Relaxed structures from a DFT study of one Ne atom in amorphous Si2N2O

They can include metastable forms, forms that only their symmetry keeps from distorting, and reference structures, such as a clean host or a free molecule. Many lattices were held, and may come from another functional. Learned potentials proposed many of the starting structures, and made any amorphous part.

A cell of the film with one added Ne (44 N, 1 Ne, 22 O and 44 Si atoms), relaxed in r2SCAN+rVV10:
111
Lattice="11.3373 0.2535 -0.1666 0.2492 10.9846 -0.1479 -0.1631 -0.1485 10.6137" pbc="T T T"
Si 9.534 6.421 0.076
N 3.467 2.321 0.176
N 6.643 4.749 0.185
O 6.687 9.077 0.188
N 10.935 9.687 0.241
N 3.708 10.622 0.217
Si 7.129 1.447 0.315
Si 10.765 4.374 0.315
Si 0.164 1.767 0.677
N 8.405 0.302 0.824
N 11.051 5.926 0.893
N 4.213 8.095 0.915
O 8.661 6.84 1.349
N 1.018 0.563 1.419
Si 3.016 5.081 1.443
N 10.757 3.16 1.536
Si 5.73 8.776 1.465
N 6.407 2.262 1.632
Si 6.179 4.073 1.606
Si 0.605 9.972 1.615
Si 2.844 10.986 1.597
Si 3.524 2.744 1.866
N 2.055 3.672 2.038
N 4.465 4.217 2
N 2.152 9.419 2.142
N 2.227 6.456 2.178
O 6.434 7.6 2.325
Si 3.096 7.95 2.262
Si 8.939 10.824 2.316
Si 0.507 6.162 2.498
N 3.494 1.2 2.625
Si 8.025 7.577 2.601
N 5.666 9.983 2.704
N 8.784 9.147 2.822
N 10.8 10.643 2.841
Si 0.595 3.361 2.9
O 11.27 7.859 2.854
N 7.104 4.048 3.239
Si 6.94 2.301 3.266
N 8.224 1.109 3.508
Si 10.347 9.005 3.519
Si 4.705 0.455 3.559
N 0.143 4.856 3.644
O 4.043 7.925 3.626
O 0.64 1.992 3.785
N 8.192 6.702 4.034
Si 5.111 9.064 4.159
Si -0.031 0.597 4.281
N 5.667 1.656 4.285
Si 7.715 5.059 4.497
N 4.173 10.448 4.561
O 1.423 10.698 4.717
Ne 3.318 4.526 5.112
Si 10.784 5.062 5.078
O 10.47 9.004 5.105
Si 8.506 1.186 5.24
N 10.222 1.336 5.342
N 6.358 8.641 5.347
N 9.15 4.567 5.409
Si 7.446 7.291 5.484
Si 2.832 10.863 5.475
O 11.066 6.523 5.699
N 7.617 2.608 5.779
N 6.681 5.753 5.816
Si 6.188 1.649 5.951
O 0.314 3.581 5.951
N 7.346 0.239 6.101
O 2.745 1.446 6.087
Si 10.406 7.88 6.328
Si 10.97 2.496 6.386
N 8.7 7.703 6.648
Si 6.804 9.863 6.57
O 2.854 9.8 6.722
Si 8.465 3.693 6.816
O 5.075 2.305 6.939
O 5.377 10.6 6.859
Si 3.507 2.049 7.416
Si 6.307 5.484 7.502
N 9.806 2.956 7.58
O 0.547 1.469 7.696
N 11.339 8.299 7.664
Si 4.056 10.204 7.729
N 7.383 4.26 8.025
O 4.744 5.321 7.951
O 2.271 6.217 8.016
N 2.841 3.412 8.225
N 7.26 9.353 8.158
O 6.764 6.815 8.317
Si 8.04 7.815 8.257
N 3.423 0.754 8.534
Si 3.287 5.068 8.595
Si 10.846 2.231 8.704
Si 1.339 7.379 8.657
O 9.678 9.917 8.765
N 4.678 9.157 8.903
Si 10.579 8.518 9.328
O 2.281 8.563 9.271
Si 6.209 9.757 9.426
N 9.186 7.471 9.482
Si 7.604 3.969 9.76
N 10.322 1.22 9.934
O 7.712 2.317 9.904
Si 2.317 3.235 9.867
O 0.45 7.137 9.992
N 5.744 0.431 10.078
Si 4.026 0.786 10.118
N 0.525 2.918 10.068
N 9.192 4.637 10.103
Si 9.753 10.75 10.136
Si 3.56 8.904 10.164
N 2.784 4.853 10.297

A cell of the film with one added Ne (44 N, 1 Ne, 22 O and 44 Si atoms), relaxed in r2SCAN+rVV10:
111
Lattice="11.3373 0.2535 -0.1666 0.2492 10.9846 -0.1479 -0.1631 -0.1485 10.6137" pbc="T T T"
Si 9.512 6.395 0.116
N 3.459 2.318 0.227
N 6.68 4.674 0.253
O 6.654 9.065 0.256
N 10.92 9.666 0.286
N 3.669 10.634 0.279
Si 7.113 1.42 0.365
Si 10.757 4.359 0.358
Si 0.141 1.752 0.727
N 8.39 0.278 0.874
N 11.027 5.911 0.945
N 4.167 8.152 1.025
O 8.62 6.816 1.378
N 0.988 0.551 1.479
Si 3.003 5.074 1.489
Si 5.702 8.787 1.546
N 10.741 3.149 1.583
N 6.387 2.222 1.691
Si 6.177 4.03 1.664
Si 0.577 9.959 1.669
Si 2.813 10.983 1.667
Si 3.511 2.735 1.918
N 4.457 4.206 2.045
N 2.041 3.663 2.085
N 2.21 6.447 2.23
N 2.115 9.42 2.222
Si 3.061 7.954 2.349
O 6.406 7.591 2.38
Si 8.919 10.799 2.366
Si 0.489 6.146 2.547
Si 8.001 7.554 2.638
N 3.47 1.196 2.69
N 5.658 9.983 2.784
Si 0.579 3.345 2.948
O 11.251 7.84 2.902
N 8.766 9.12 2.864
N 10.773 10.624 2.892
Si 6.927 2.27 3.324
N 7.1 4.014 3.284
Si 4.681 0.449 3.627
N 8.203 1.076 3.566
Si 10.327 8.983 3.566
N 0.13 4.839 3.693
O 4.013 7.921 3.709
O 0.618 1.976 3.834
N 8.185 6.68 4.07
Si 5.091 9.055 4.23
Si -0.053 0.58 4.33
N 5.648 1.646 4.348
Si 7.713 5.034 4.53
N 4.149 10.438 4.625
O 1.399 10.683 4.774
Si 10.776 5.042 5.128
O 10.459 8.988 5.152
Si 8.489 1.156 5.297
N 10.204 1.317 5.393
N 6.343 8.618 5.403
N 9.143 4.543 5.451
Si 7.434 7.266 5.523
Si 2.806 10.847 5.537
O 11.055 6.504 5.749
N 7.606 2.582 5.828
N 6.675 5.719 5.837
Si 6.174 1.631 6.01
O 0.306 3.561 6
O 2.723 1.431 6.141
N 7.324 0.216 6.164
Si 10.96 2.475 6.434
Si 10.397 7.864 6.374
Si 6.782 9.837 6.631
N 8.69 7.69 6.684
O 2.825 9.784 6.785
Si 8.459 3.669 6.857
O 5.353 10.566 6.923
O 5.059 2.277 7
Si 3.488 2.028 7.469
Si 6.292 5.437 7.51
N 9.798 2.938 7.627
O 0.534 1.445 7.744
N 11.327 8.286 7.712
Si 4.03 10.183 7.792
O 4.718 5.25 7.919
N 7.37 4.226 8.064
O 2.272 6.216 8.064
N 7.233 9.322 8.22
N 2.813 3.39 8.271
O 6.756 6.779 8.302
Si 8.023 7.788 8.291
N 3.402 0.737 8.59
Si 3.272 5.042 8.619
Si 1.324 7.364 8.711
Si 10.835 2.21 8.752
O 9.656 9.895 8.813
N 4.643 9.143 8.979
O 2.249 8.548 9.351
Si 10.557 8.494 9.374
N 9.162 7.446 9.521
Si 6.183 9.735 9.487
Si 7.612 3.922 9.797
O 7.71 2.27 9.94
Si 2.301 3.222 9.918
N 10.308 1.199 9.981
O 0.421 7.102 10.033
N 5.722 0.412 10.13
N 0.511 2.9 10.118
N 9.193 4.612 10.13
Ne 5.11 6.478 10.103
Si 4.006 0.777 10.174
Si 3.521 8.914 10.244
Si 9.736 10.73 10.183
N 2.774 4.841 10.337
